Relaxed surfaces of NaY11C6 (Cm)

Miller indices refer to the conventional cell with roughly a = 6.3 Å, b = 10.9 Å, c = 12.4 Å, beta = 99.7°. A slab's termination, or an adsorbate's site, needn't be the most stable one. Unless it was free, the lattice is the bulk crystal's, which may come from another functional.

A (001) slab (6 C, 1 Na and 11 Y atoms, net moment 3.9 μB), relaxed in r2SCAN with the first 9 atoms held:
18
Lattice="6.294 0 0 3.1465 5.451 0 0 0 24.2362" pbc="T T F"
Y 2.09 0.004 10.322
Y 5.243 1.82 10.328
Y 8.392 3.643 10.322
Y 4.263 0.002 13.829
Y 7.308 1.76 13.829
Y 4.158 3.699 13.825
C 2.267 0.001 15.028
C 5.158 1.968 15.016
C 8.306 3.488 15.028
Y 6.29 0.007 7.662
Y 3.144 1.823 7.665
Y 6.29 3.639 7.665
C 4.193 0.006 8.975
C 7.339 1.822 8.975
C 4.193 3.64 8.974
Y 3.151 1.835 16.354
Y 6.276 3.639 16.354
Na 3.148 5.448 16.626

A (13-2) slab (24 C, 4 Na and 44 Y atoms, net moment 8 μB), relaxed in r2SCAN with the first 29 atoms held:
72
Lattice="10.902 0 0 1.8217 13.3591 0 0 0 26.3559" pbc="T T F"
C 9.086 8.544 11.001
C 1.822 8.558 10.993
C 5.456 8.558 10.993
Y 3.642 10.205 11.435
Y 7.271 10.209 11.43
Y 10.905 10.202 11.427
Y 1.877 0.876 11.955
Y 5.389 0.881 11.956
Y 9.082 0.921 12.049
C 7.116 2.375 12.404
C 11.047 2.364 12.407
C 3.629 2.475 12.638
Na 9.08 4.254 12.836
Y 1.811 4.071 12.903
Y 5.453 4.077 12.917
Y 1.817 8.159 13.449
Y 5.466 8.155 13.439
Y 9.084 8.158 13.447
C 3.635 9.778 13.896
C 7.272 9.792 13.888
C 10.907 9.793 13.888
Y 1.819 11.444 14.325
Y 5.454 11.437 14.322
Y 9.093 11.44 14.329
Y 7.328 2.111 14.85
Y 10.84 2.116 14.85
Y 3.63 2.155 14.944
C 1.665 3.61 15.298
C 5.596 3.598 15.302
Y 1.826 5.829 7.748
Y 5.45 5.842 7.739
Y 9.086 5.811 7.778
C 3.639 7.274 8.29
C 7.263 7.276 8.252
C 10.912 7.264 8.258
Y 1.819 8.946 8.62
Y 9.092 8.94 8.622
Y 5.453 8.968 8.623
Y 5.454 13.165 9.024
Y 1.768 12.909 9.126
Y 9.142 12.91 9.124
C 1.666 0.936 9.618
C 5.599 0.936 9.62
C 9.084 1.08 9.702
Y 7.212 2.722 9.915
Y 10.953 2.719 9.914
Na 3.633 2.97 9.867
Y 3.639 6.895 10.649
Y 7.259 6.889 10.626
Y 10.917 6.885 10.634
C 9.082 3.714 15.572
Na 3.632 5.487 15.723
Y 7.247 5.328 15.774
Y 10.917 5.332 15.771
Y 3.636 9.447 16.409
Y 7.247 9.451 16.356
Y 10.933 9.46 16.365
C 9.092 11.15 16.668
C 1.815 11.178 16.663
C 5.457 11.165 16.66
Y 3.642 12.624 17.196
Y 7.27 12.615 17.206
Y 10.903 12.649 17.172
Y 1.848 3.303 17.701
Y 5.415 3.297 17.705
Y 9.084 3.528 17.91
C 7.073 4.889 18.067
C 11.093 4.894 18.065
C 3.633 4.92 18.273
Na 9.083 6.621 18.58
Y 1.862 6.342 18.699
Y 5.404 6.339 18.7

A (001) slab (6 C, 1 Na and 11 Y atoms, net moment 4.2 μB), relaxed in r2SCAN with the first 6 atoms held:
18
Lattice="6.294 0 0 3.1465 5.451 0 0 0 24.0905" pbc="T T F"
Y 3.152 1.825 10.217
Y 6.284 3.634 10.217
Na 0 0.001 10.411
Y 2.094 0.005 13.763
Y 5.233 1.838 13.763
Y 8.39 3.64 13.763
Y 4.145 3.722 7.649
Y 4.291 0.002 7.653
Y 7.294 1.736 7.653
C 2.281 0.002 8.792
C 5.15 1.982 8.789
C 8.298 3.477 8.792
C 6.288 0.011 15.097
C 3.14 1.827 15.126
C 6.288 3.645 15.126
Y 4.192 0.011 16.422
Y 7.335 1.826 16.422
Y 4.189 3.646 16.424

A (131) slab (24 C, 4 Na and 44 Y atoms, net moment 8.9 μB), relaxed in r2SCAN with the first 42 atoms held:
72
Lattice="10.902 0 0 -3.6285 12.9853 0 0 0 30.1098" pbc="T T F"
C 3.488 10.913 11.949
C 7.419 10.902 11.943
C 0.005 4.485 12.057
C 3.636 4.469 12.053
C 7.273 4.485 12.056
C 0.001 10.831 12.19
Y 1.82 5.421 13.486
Y 5.455 5.418 13.479
Y 9.093 5.415 13.487
Y -1.818 11.84 13.454
Y 1.825 11.835 13.468
Na 5.451 12.021 13.526
Y 3.633 2.547 13.613
Y 7.268 2.547 13.616
Y 0.016 2.55 13.606
Y 3.699 9.081 13.59
Y 7.211 9.084 13.594
Y 0.002 9.051 13.69
C -1.963 9.895 14.927
C 1.968 9.885 14.921
C 1.822 3.468 15.034
C 5.456 3.467 15.035
C 9.086 3.452 15.031
C 5.452 9.813 15.168
Y 3.633 10.822 16.432
Y 7.276 10.818 16.446
Y 0.003 4.4 16.457
Y 3.642 4.397 16.465
Y 7.271 4.403 16.464
Na 0 11.003 16.504
Y 1.817 1.529 16.594
Y 5.466 1.532 16.584
Y 9.084 1.53 16.591
Y -1.752 8.063 16.568
Y 1.76 8.066 16.572
Y 5.453 8.033 16.668
C 3.487 8.878 17.905
C 7.418 8.867 17.899
C 0.005 2.45 18.013
C 3.635 2.434 18.009
C 7.272 2.45 18.012
C 0 8.795 18.146
Y 0.002 4.89 7.827
Y 3.647 4.866 7.829
Y 7.265 4.871 7.829
C 1.835 5.475 9.147
C 9.076 5.479 9.148
C 5.455 5.471 9.185
Y 1.811 3.605 10.625
Y 5.458 3.586 10.635
Y 9.097 3.608 10.629
Y 0.005 6.524 10.609
Y 3.633 6.51 10.602
Y 7.277 6.513 10.606
Y -1.74 10.19 10.691
Y 1.747 10.199 10.694
Y 5.452 10.636 10.783
Y 5.453 3.222 19.346
Y 1.821 3.174 19.363
Y 9.09 3.199 19.355
Y 3.639 6.884 19.439
Y 7.266 6.882 19.438
Y -1.851 9.735 19.41
Y 1.853 9.737 19.412
Na 5.453 9.803 19.584
Y 0.001 6.963 19.804
C -2.012 7.919 20.831
C 2.014 7.92 20.832
C 5.452 7.585 20.985
Y 3.707 8.092 22.357
Y 7.197 8.087 22.357
Na 0.001 8.776 22.398

A (201) slab (24 C, 4 Na and 44 Y atoms, net moment 8 μB), relaxed in r2SCAN with the first 29 atoms held:
72
Lattice="10.9012 0 0 -5.4506 13.3627 0 0 0 26.3387" pbc="T T F"
C 3.487 2.571 11.054
C 7.415 2.571 11.054
Y 5.451 4.027 11.399
Y 1.758 4.065 11.499
Y 9.143 4.065 11.499
Y -1.812 8.099 12.015
Y 1.812 8.099 12.015
Y 5.451 8.095 12.02
C -3.634 9.746 12.453
C 3.634 9.746 12.453
C 0 9.762 12.451
Y -1.815 11.384 12.901
Y 1.815 11.384 12.901
Y 5.451 11.376 12.884
Y 3.642 2.106 13.438
Y 7.259 2.106 13.438
Na 0 1.929 13.518
C 5.451 3.717 13.706
C 1.964 3.808 13.948
C 8.937 3.808 13.948
Y 0 5.264 14.293
Y 3.692 5.302 14.393
Y 7.209 5.302 14.393
Y -3.639 9.336 14.909
Y 0 9.332 14.914
Y 3.639 9.336 14.909
C -1.817 10.982 15.347
C 1.817 10.982 15.347
C 5.451 10.999 15.345
Y -1.769 13.198 7.65
Y 1.769 13.198 7.65
Na 5.451 12.92 7.773
C 5.451 1.257 8.078
C 2.01 1.285 8.286
C 8.891 1.285 8.286
Y 0 2.646 8.441
Y 3.668 2.876 8.645
Y 7.233 2.876 8.645
Y 3.638 6.92 9.139
Y 7.263 6.92 9.139
Y 0 6.881 9.173
C -1.813 8.36 9.676
C 1.813 8.36 9.676
C 5.451 8.396 9.679
Y 0 10.084 9.919
Y -3.606 10.085 9.988
Y 3.606 10.085 9.988
Na 5.451 0.683 10.625
Y 1.835 0.848 10.58
Y 9.066 0.848 10.58
C 0 2.466 10.778
Y -3.623 12.651 15.712
Y 0 12.651 15.689
Y 3.623 12.651 15.712
Y 1.868 3.46 16.432
Y 9.033 3.46 16.432
Na 5.451 3.218 16.484
C 0 5.101 16.643
C 3.487 5.245 16.73
C 7.415 5.245 16.73
Y -1.763 6.633 17.217
Y 1.763 6.633 17.217
Y 5.451 6.378 17.327
Y -1.81 10.595 17.724
Y 1.81 10.595 17.724
Y 5.451 10.583 17.717
C 0 12.28 18.05
C -3.629 12.268 18.088
C 3.629 12.268 18.088
Y 3.633 0.35 18.592
Y 7.269 0.35 18.592
Y 0 0.358 18.568

A (13-1) slab (24 C, 4 Na and 44 Y atoms, net moment 4.4 μB), relaxed in r2SCAN with the first 36 atoms held:
72
Lattice="10.902 0 0 -3.6291 12.465 0 0 0 26.2855" pbc="T T F"
Y 7.328 0.152 10.752
Y 10.84 0.157 10.754
Y -1.818 6.36 10.792
Y 1.817 6.36 10.794
Y 5.466 6.359 10.784
Y 3.63 0.174 10.854
C 1.665 1.506 11.537
C 5.596 1.494 11.537
C 0.005 7.847 11.601
C 3.635 7.832 11.605
C 7.272 7.847 11.6
C 9.08 1.549 11.788
Y 0.002 3.043 12.431
Y 7.262 3.04 12.417
Na 3.629 3.233 12.393
Y -1.809 9.347 12.413
Y 5.454 9.346 12.404
Y 1.819 9.352 12.409
Y 1.876 0.681 13.854
Y 5.388 0.686 13.856
Y 0.015 6.888 13.886
Y 3.632 6.889 13.894
Y 7.268 6.889 13.897
Y 9.081 0.703 13.957
C 0.145 2.023 14.64
C 7.116 2.035 14.639
C -1.816 8.361 14.708
C 1.821 8.376 14.703
C 5.455 8.376 14.703
C 3.629 2.078 14.89
Y 1.81 3.569 15.519
Y 5.453 3.571 15.533
Na 9.079 3.762 15.495
Y 0.003 9.875 15.507
Y 3.642 9.876 15.515
Y 7.27 9.881 15.512
Y 9.081 0.001 7.666
Y 0.019 6.009 7.726
Y 7.257 6.015 7.728
Y -1.725 12.099 7.713
Y 1.735 12.093 7.72
Y 3.638 5.978 7.767
C 0.169 0.839 8.492
C 7.095 0.844 8.493
C 3.632 0.969 8.631
C -1.818 7.227 8.598
C 1.824 7.247 8.588
C 5.461 7.266 8.588
Y 1.768 2.502 9.249
Y 5.489 2.497 9.247
Na 9.089 2.789 9.284
Y 0.002 8.849 9.294
Y 3.64 8.855 9.302
Y 7.275 8.86 9.309
Y -0.039 1.178 16.975
Y 7.303 1.176 16.971
Y -1.817 7.411 17.029
Y 1.817 7.409 16.978
Y 5.465 7.417 16.993
Y 3.63 1.333 17.227
C 1.621 2.671 17.654
C 5.64 2.657 17.661
C 0.004 8.973 17.697
C 3.635 8.992 17.713
C 7.277 9.012 17.72
C 9.081 2.668 17.885
Y 5.454 10.3 18.513
Y -0.028 3.917 18.613
Y 7.284 3.904 18.627
Na 3.632 4.215 18.573
Y -1.785 10.284 18.553
Y 1.796 10.268 18.555

A (13-2) slab (24 C, 4 Na and 44 Y atoms, net moment 8.2 μB), relaxed in r2SCAN with the first 30 atoms held:
72
Lattice="10.902 0 0 1.8217 13.3591 0 0 0 26.3582" pbc="T T F"
C 7.116 2.375 10.993
C 11.047 2.364 10.997
C 3.629 2.475 11.228
Na 9.08 4.254 11.425
Y 1.811 4.071 11.493
Y 5.453 4.077 11.506
Y 1.817 8.159 12.039
Y 5.466 8.155 12.029
Y 9.084 8.158 12.036
C 3.635 9.778 12.486
C 7.272 9.792 12.477
C 10.907 9.793 12.478
Y 1.819 11.444 12.915
Y 5.454 11.437 12.911
Y 9.093 11.44 12.919
Y 7.328 2.111 13.439
Y 10.84 2.116 13.44
Y 3.63 2.155 13.534
C 1.665 3.61 13.888
C 5.596 3.598 13.891
C 9.08 3.71 14.122
Na 3.629 5.488 14.32
Y 7.262 5.306 14.388
Y 10.904 5.312 14.401
Y 3.632 9.393 14.931
Y 7.268 9.394 14.933
Y 10.917 9.39 14.923
C 1.821 11.027 15.372
C 5.455 11.027 15.372
C 9.086 11.013 15.38
Y 5.477 13.309 7.663
Y 9.14 13.004 7.774
Y 12.628 13.023 7.763
C 1.653 1.013 8.233
C 5.605 1.041 8.243
C 9.075 1.194 8.322
Na 3.613 3.052 8.544
Y 7.222 2.785 8.628
Y 10.961 2.794 8.631
Y 10.932 7.013 9.111
Y 3.626 6.991 9.195
Y 7.265 7.001 9.178
C 1.824 8.445 9.694
C 5.453 8.449 9.69
C 9.089 8.428 9.697
Y 3.651 10.175 9.998
Y 7.261 10.175 9.97
Y 10.906 10.169 9.982
Y 1.893 0.829 10.606
Y 5.369 0.839 10.614
Y 9.085 0.908 10.668
Y 3.645 12.7 15.721
Y 7.266 12.7 15.729
Y 10.906 12.706 15.724
Y 1.872 3.418 16.398
Y 5.381 3.42 16.382
Y 9.085 3.614 16.575
C 7.081 4.985 16.665
C 11.084 4.995 16.664
C 3.633 5.093 16.882
Y 1.817 6.491 17.339
Y 5.451 6.488 17.336
Na 9.081 6.769 17.272
Y 1.814 10.644 17.738
Y 5.461 10.64 17.744
Y 9.091 10.664 17.752
C 3.64 12.305 18.081
C 7.268 12.346 18.103
C 10.912 12.346 18.099
Y 3.61 0.429 18.59
Y 7.266 0.442 18.565
Y 10.925 0.42 18.603

A (130) slab (24 C, 4 Na and 44 Y atoms, net moment 6.4 μB), relaxed in r2SCAN with the first 30 atoms held:
72
Lattice="10.902 0 0 1.8222 12.3326 0 0 0 28.6133" pbc="T T F"
C 1.822 5.524 11.95
C 5.456 5.524 11.951
C 9.086 5.508 11.951
Y 1.76 10.358 12.332
Y 9.15 10.354 12.329
Y 5.453 10.349 12.433
Y 3.642 6.772 13.114
Y 7.271 6.777 13.112
Y 10.905 6.772 13.105
C 3.487 11.467 13.429
C 7.418 11.455 13.427
C 10.902 11.445 13.683
Y 1.817 4.019 13.931
Y 5.466 4.02 13.921
Y 9.084 4.019 13.929
Y 7.262 0.398 14.666
Y 10.904 0.396 14.681
Na 3.629 0.59 14.692
C 3.635 5.239 15.086
C 7.272 5.256 15.086
C 10.907 5.256 15.086
Y 3.699 10.085 15.465
Y 7.211 10.089 15.467
Y 10.903 10.081 15.569
Y 1.819 6.509 16.247
Y 5.454 6.504 16.241
Y 9.093 6.503 16.249
C 1.967 11.187 16.562
C 8.938 11.199 16.565
C 5.451 11.177 16.819
Y 1.826 4.436 7.885
Y 5.442 4.471 7.867
Y 9.094 4.451 7.874
C 3.627 5.508 8.899
C 7.276 5.507 8.884
C 10.911 5.514 8.895
Y 10.905 11.465 9.203
Y 3.705 10.542 9.265
Y 7.203 10.537 9.266
Y 5.453 6.965 9.946
Y 1.828 6.941 9.955
Y 9.08 6.933 9.955
C 1.995 11.577 10.325
C 8.913 11.575 10.323
C 5.455 11.599 10.449
Y 3.642 4.193 10.903
Y 7.252 4.192 10.886
Y 10.918 4.188 10.894
Y 1.779 0.649 11.423
Y 5.485 0.645 11.418
Na 9.086 0.962 11.742
Y 3.634 3.767 17.114
Y 7.271 3.764 17.094
Y 10.911 3.782 17.087
Y 1.802 0.175 17.719
Y 5.466 0.196 17.706
Na 9.094 0.308 17.8
C 5.458 5.148 18.171
C 9.092 5.143 18.164
C 1.818 5.161 18.176
Y 1.796 9.829 18.604
Y 9.113 9.843 18.629
Y 5.466 10.001 18.936
Y 7.284 6.137 19.306
Y 3.63 6.178 19.287
Y 10.905 6.205 19.287
C 3.442 11.187 19.644
C 7.475 11.223 19.638
C 10.912 11.037 19.865
Na 3.631 0.281 20.761
Y 9.163 12.115 20.863
Y 1.774 11.942 20.973

A (023) slab (24 C, 4 Na and 44 Y atoms, net moment 10.1 μB), relaxed in r2SCAN with the first 52 atoms held:
72
Lattice="6.2945 0 0 -1.0432 20.4541 0 0 0 33.3579" pbc="T T F"
Y 4.189 1.292 11.966
C 5.239 3.554 11.987
Y -0.019 5.806 12.015
C 0.09 14.683 12.544
Y 1.086 16.785 12.624
Y 1.042 2.752 13.063
C 2.096 5.016 13.066
Y 3.147 7.257 13.106
Y 2.1 13.739 13.541
C 3.237 15.9 13.459
Y 4.127 18.193 13.677
Y 4.192 4.197 14.156
C 5.239 6.459 14.17
Y 0 8.712 14.199
Y 5.247 15.205 14.643
C -0.169 17.478 14.629
Y 1.086 19.596 14.737
Y 1.042 5.649 15.24
C 2.092 7.912 15.262
Y 3.129 10.163 15.29
C 3.237 19.04 15.819
Y 5.277 0.688 15.899
Na 2.103 16.534 15.885
Y 4.189 7.109 16.337
C 5.243 9.374 16.34
Y 0 11.615 16.38
C 0.09 20.258 16.733
Y 5.247 18.097 16.816
Y 2.023 2.096 16.952
Y 1.045 8.555 17.43
C 2.092 10.816 17.444
Y 3.147 13.069 17.473
C 4.022 1.381 17.904
Y 2.1 19.563 17.917
Y 5.277 3.499 18.011
Y 4.189 10.007 18.515
C 5.239 12.269 18.536
Y -0.019 14.521 18.564
C 1.133 2.944 19.093
Na -0.001 0.438 19.159
Y 2.13 5.046 19.173
Y 1.042 11.467 19.612
C 2.096 13.731 19.615
Y 3.147 15.972 19.655
C 4.28 4.161 20.008
Y 3.143 2 20.09
Y 5.17 6.454 20.226
Y 4.192 12.912 20.705
C 5.239 15.174 20.719
Y -0.005 3.466 21.192
C 0.875 5.738 21.178
Y 2.13 7.857 21.286
Y -0.796 20.247 7.854
Y 3.166 1.517 8.792
C 1.108 19.957 9.004
C 5.291 0.552 9.737
Y 3.011 18.892 9.69
Y 0.024 2.848 9.839
C 2.107 2.149 10.919
Y 3.151 4.36 10.938
Y 0.014 20.299 11.014
Y 4.458 15.322 11.498
Y 0.856 14.45 21.709
Na 3.128 4.809 22.433
C 4.262 7.258 22.367
Y 5.237 9.483 22.419
C 1.08 8.57 23.29
Y -0.051 6.469 23.361
Y 2.078 10.8 23.389
C 3.904 9.91 24.228
Y 3.103 7.865 24.454
Na -0.407 9.424 25.645

A (112) slab (18 C, 3 Na and 33 Y atoms, net moment 8.1 μB), relaxed in r2SCAN with the first 32 atoms held:
54
Lattice="6.294 0 0 1.053 17.6887 0 0 0 30.4178" pbc="T T F"
Y 5.283 6.393 12.046
Y 1.056 1.302 12.094
C 3.151 16.739 12.38
Y 4.198 14.518 12.698
Na 6.294 9.572 12.815
C 1.134 7.077 13.058
Y 4.195 -0.002 13.353
Y 2.133 5.001 13.396
C 6.301 15.445 13.652
Y 3.156 8.129 13.938
Y 1.061 13.222 13.95
C 4.283 5.975 14.105
Y 5.178 3.737 14.617
Y 2.103 16.38 14.622
C 3.153 14.138 14.914
Y 6.289 6.828 15.195
Y 4.2 11.903 15.223
C 0.879 4.569 15.48
Y 2.135 2.472 15.833
Y 5.256 15.07 15.88
C 6.298 12.817 16.167
Y 1.051 10.597 16.484
Na 3.147 5.651 16.602
C 4.281 3.156 16.845
Y 2.1 13.766 17.139
Y 5.279 1.08 17.183
C 3.153 11.524 17.438
Y 6.303 4.208 17.725
Y 4.208 9.301 17.736
C 1.135 2.054 17.892
Y 5.25 12.459 18.409
Y 3.084 17.504 18.404
Y 3.389 2.256 7.814
C 5.29 2.702 8.916
Y 6.314 0.676 8.969
Y 0.902 3.842 9.449
C 2.143 1.75 9.785
Y 4.226 17.172 10.169
Y 2.132 7.538 10.907
Y 4.195 2.609 10.955
C 5.26 0.318 11.153
Y 1.066 15.817 11.449
C 3.961 8.204 11.822
C 6.244 10.407 18.482
Y 3.129 2.895 18.944
C 3.982 0.725 19.3
Y 1.9 11.078 19.537
Y 6.31 16.211 19.58
Na 6.231 1.668 20.492
C 2.139 16.791 20.732
Y 3.369 14.808 21.035
Y 3.082 0.287 21.513
C 5.245 16.021 21.598
Y 7.171 16.413 22.689

A (111) slab (18 C, 3 Na and 33 Y atoms, net moment 4.7 μB), relaxed in r2SCAN with the first 28 atoms held:
54
Lattice="6.294 0 0 -2.0944 14.2789 0 0 0 30.7974" pbc="T T F"
Y 4.195 2.769 12.132
Y -0.005 9.843 12.097
Y 1.051 13.819 12.341
Y 5.178 6.709 12.36
C 5.248 0.687 13.015
C 0.879 7.74 12.971
Y 1.05 1.845 13.703
Na 3.147 9.081 13.766
Y 2.135 5.812 13.867
Y 4.208 12.901 13.891
C 0.006 14.04 14.578
C 4.281 6.74 14.662
Y 0.009 7.988 15.231
Y 4.203 0.916 15.263
Y 5.279 4.828 15.538
Y 1.053 11.967 15.469
C 1.135 5.955 15.964
C 3.151 13.099 16.137
Y 3.141 7.066 16.787
Y -1.047 14.272 16.823
Y 4.197 11.042 17.032
Y 2.031 3.932 17.051
C 4.026 4.964 17.662
C 0.006 12.189 17.706
Y 2.102 13.348 18.394
Na -0.001 6.304 18.457
Y 5.282 3.036 18.558
Y 1.06 10.125 18.582
Y 0.222 2.483 7.747
C 2.134 3.215 8.672
Y 4.035 4.471 8.899
Y -0.743 8.509 9.205
Y 3.165 1.284 9.283
C 5.269 2.551 9.773
C 1.125 9.428 10.112
Y 2.978 10.737 10.436
Y 1.047 3.701 10.657
Y 0 0.464 10.79
Y 2.188 7.575 10.859
C 4.293 8.819 11.076
C 2.104 1.551 11.481
C 1.119 4.047 19.338
C 3.155 11.224 19.396
Y 3.131 5.218 19.875
Y -1.067 12.52 19.924
Y 2.106 2.066 20.281
Y 4.425 9.331 20.359
C 0.014 10.605 20.571
C 4.254 3.195 20.699
Y -0.076 4.357 21.442
Y 1.945 11.424 21.449
Y 5.266 1.22 21.675
C 0.769 2.413 22.13
Na 2.788 3.283 23.213

A (10-1) slab (24 C, 4 Na and 44 Y atoms, net moment 8.8 μB), relaxed in r2SCAN with the first 42 atoms held:
72
Lattice="10.9012 0 0 0 12.9825 0 0 0 30.0998" pbc="T T F"
C 0 11.08 11.964
C 0 4.447 12.095
C 3.634 4.433 12.085
C 7.267 4.433 12.085
C 3.487 10.986 12.204
C 7.415 10.986 12.204
Y 5.451 11.837 13.435
Y 1.815 5.352 13.514
Y 5.451 5.358 13.496
Y 9.086 5.352 13.514
Y 1.758 11.799 13.535
Y 9.143 11.799 13.535
Y 0 2.48 13.639
Y 3.639 2.486 13.637
Y 7.263 2.486 13.637
Na 0 8.861 13.608
Y 3.642 9.046 13.666
Y 7.259 9.046 13.666
C 5.451 10.065 14.943
C 1.817 3.418 15.064
C 5.451 3.432 15.073
C 9.085 3.418 15.064
C 1.964 9.97 15.183
C 8.937 9.97 15.183
Y 0 10.821 16.414
Y 0 4.342 16.475
Y 3.635 4.336 16.492
Y 7.266 4.336 16.492
Y 3.692 10.783 16.514
Y 7.209 10.783 16.514
Y 1.812 1.47 16.616
Y 5.451 1.464 16.617
Y 9.089 1.47 16.616
Na 5.451 7.845 16.586
Y 1.808 8.03 16.645
Y 9.093 8.03 16.645
C 0 9.049 17.921
C 3.634 2.402 18.043
C 7.267 2.402 18.043
C 0 2.416 18.052
C 3.487 8.954 18.162
C 7.415 8.954 18.162
Na 0 11.08 7.711
Y 3.706 11.784 7.75
Y 7.195 11.784 7.75
C 5.451 12.287 9.124
C 2.013 11.944 9.275
C 8.888 11.944 9.275
Y 0 12.904 10.301
Na 5.451 10.065 10.519
Y 3.634 -0.001 10.669
Y 7.267 -0.001 10.669
Y 1.816 3.71 10.738
Y 9.085 3.71 10.738
Y 1.849 10.127 10.696
Y 9.052 10.127 10.696
Y 5.451 3.631 10.756
Y 5.451 9.23 19.326
Y 1.747 9.675 19.416
Y 9.154 9.675 19.416
Y 0 0.369 19.494
Y 3.628 0.373 19.499
Y 7.273 0.373 19.499
Y 1.811 3.284 19.474
Y 5.451 3.295 19.462
Y 9.09 3.284 19.474
C 5.451 1.412 20.918
C 1.831 1.414 20.954
C 9.071 1.414 20.954
Y 0 2.004 22.273
Y 3.644 2.021 22.273
Y 7.258 2.021 22.273

A (011) slab (18 C, 3 Na and 33 Y atoms, net moment 6.1 μB), relaxed in r2SCAN with the first 30 atoms held:
54
Lattice="6.2945 0 0 2.1041 16.4263 0 0 0 30.7432" pbc="T T F"
Y 5.247 7.465 12.085
Y 6.293 15.625 12.137
C 6.384 9.599 12.435
C 5.239 1.412 12.609
Y 6.276 3.612 13.086
Y 7.274 11.802 13.106
Y 1.042 0.411 13.503
Y 2.1 8.682 13.457
C 2.979 10.911 13.896
C 2.096 2.629 13.958
Y 3.147 4.817 14.443
Y 4.234 12.966 14.424
Y 4.192 1.609 14.863
Na 5.251 9.737 14.939
C 5.239 3.823 15.327
C 6.384 12.206 15.374
Y 6.294 6.025 15.805
Y 7.381 14.25 15.871
Y 1.042 2.816 16.214
Y 2.1 11.082 16.162
C 3.237 13.216 16.513
C 2.092 5.029 16.687
Y 3.129 7.229 17.163
Y 4.127 15.419 17.183
Y 5.247 12.299 17.534
Y 4.189 4.028 17.581
C 5.243 6.247 18.035
C 6.126 14.529 17.974
Y 5.277 0.157 18.501
Y 6.294 8.434 18.521
Y 2.354 14.987 7.815
C 4.259 14.462 8.884
Y 3.166 0.058 9.076
Y 6.167 13.289 9.345
C 7.393 15.357 9.803
Y 6.319 1.162 10.373
Y 1.34 9.316 10.433
Y 3.16 14.415 10.921
C 2.109 0.263 11.281
C 3.275 8.644 11.476
Y 3.156 2.424 11.742
Y 4.283 10.642 11.819
Y 0.979 5.197 18.927
Na 2.085 13.339 18.988
C 1.991 7.229 19.156
C 3.215 15.775 19.458
Y 2.078 1.53 19.926
Y 3.941 6.624 20.18
Y 5.202 14.821 20.253
C 4.221 0.475 20.602
Y 5.207 2.635 21.146
Y 2.051 15.978 21.611
C 0.749 1.601 21.789
Na 2.739 0.843 23.079

A (023) slab (24 C, 4 Na and 44 Y atoms, net moment 11.8 μB), relaxed in r2SCAN with the first 52 atoms held:
72
Lattice="6.2945 0 0 -1.0432 20.4541 0 0 0 33.2093" pbc="T T F"
Y 4.192 4.197 11.975
C 5.239 6.459 11.989
Y 0 8.712 12.018
C -0.169 17.478 12.448
Y 1.086 19.596 12.555
Y 1.042 5.649 13.059
C 2.092 7.912 13.08
Y 3.129 10.163 13.108
C 3.237 19.04 13.637
Y 5.277 0.688 13.717
Na 2.103 16.534 13.703
Y 4.189 7.109 14.156
C 5.243 9.374 14.159
Y 0 11.615 14.199
Y 5.247 18.097 14.634
C 0.09 20.258 14.552
Y 2.023 2.096 14.77
Y 1.045 8.555 15.249
C 2.092 10.816 15.263
Y 3.147 13.069 15.292
C 4.022 1.381 15.722
Y 2.1 19.563 15.736
Y 5.277 3.499 15.83
Y 4.189 10.007 16.333
C 5.239 12.269 16.355
Y -0.019 14.521 16.383
C 1.133 2.944 16.912
Na -0.001 0.438 16.978
Y 2.13 5.046 16.992
Y 1.042 11.467 17.431
C 2.096 13.731 17.433
Y 3.147 15.972 17.473
C 4.28 4.161 17.827
Y 3.143 2 17.909
Y 5.17 6.454 18.045
Y 4.192 12.912 18.523
C 5.239 15.174 18.537
Y 0 17.427 18.566
Y -0.005 3.466 19.01
C 0.875 5.738 18.997
Y 2.13 7.857 19.104
Y 1.042 14.364 19.608
C 2.092 16.627 19.629
Y 3.129 18.878 19.657
C 4.28 7.301 20.186
Na 3.147 4.795 20.252
Y 5.277 9.403 20.266
Y 4.189 15.824 20.705
C 5.243 18.089 20.708
C 1.133 8.519 21.101
Y -0.005 6.357 21.183
Y 2.023 10.811 21.319
Y 0.233 2.711 7.843
Y 3.162 4.428 8.794
C 2.136 2.416 8.989
Y 4.035 1.342 9.663
C 5.282 3.456 9.738
Y 0.021 5.755 9.84
C 2.11 5.056 10.918
Y 3.156 7.264 10.941
Y 1.044 2.752 11.005
Y 4.283 18.206 11.558
Y 0.849 17.314 21.714
Y 3.135 7.829 22.248
C 3.979 10.022 22.31
Y 5.257 12.241 22.328
C 1.09 11.807 23.536
Na -0.075 9.217 23.624
Y 2.328 13.806 23.609
C 4.195 12.662 24.313
Y 3.08 10.716 24.461
Y -0.171 12.417 25.437

A (11-3) slab (18 C, 3 Na and 33 Y atoms, net moment 7.8 μB), relaxed in r2SCAN with the first 24 atoms held:
54
Lattice="6.294 0 0 -2.0963 19.0298 0 0 0 27.8308" pbc="T T F"
Y 4.126 4.734 11.952
Y -0.002 14.226 11.978
C -1.047 16.468 12.132
C 3.229 7.009 12.305
Y 2.089 9.16 12.338
Y 4.194 18.72 12.279
Y 1.083 6.071 13.088
Y 3.155 15.602 13.141
C 0.083 8.162 13.296
C 2.098 17.848 13.32
Na -1.053 10.678 13.367
Y 3.145 1.085 13.451
Y 4.227 7.554 14.336
Y 0 17.002 14.325
C 1.049 0.214 14.479
Y 0.004 2.469 14.628
C 2.974 9.672 14.557
Y 2.103 11.941 14.69
Y 0.978 8.897 15.472
Y 3.144 18.388 15.498
C 4.195 1.601 15.652
Y 3.143 3.853 15.799
C 0.081 11.171 15.825
Y -1.058 13.322 15.857
Y 1.955 3.348 7.745
C 0.021 3.032 8.843
Y 5.179 4.967 8.827
Y 0.835 14.481 8.852
Y 4.475 1.799 9.448
C 3.199 3.82 9.674
Na 2.027 6.411 9.76
C -1.084 14.065 9.949
Y 4.172 16.09 9.96
Y 3.326 12.92 10.554
C 2.08 15.045 10.798
Y 1.074 3.326 10.858
C -0.218 5.58 10.992
Y 1.051 17.325 11.136
Y 5.212 7.788 11.217
Y 2.121 0.727 16.647
Y 4.221 10.253 16.617
C 1.054 2.936 16.805
Y -0.012 5.252 16.844
C 3.195 12.312 16.815
Y 5.26 2.195 17.844
Na 0.699 15.722 17.843
Y 1.061 11.754 17.877
C -0.333 13.526 18.028
C 4.228 4.47 18.083
Y 2.943 6.621 18.273
Y 3.953 13.338 18.758
C 1.078 5.471 18.874
Y 2.112 3.458 18.959
Y 5.462 5.114 19.998
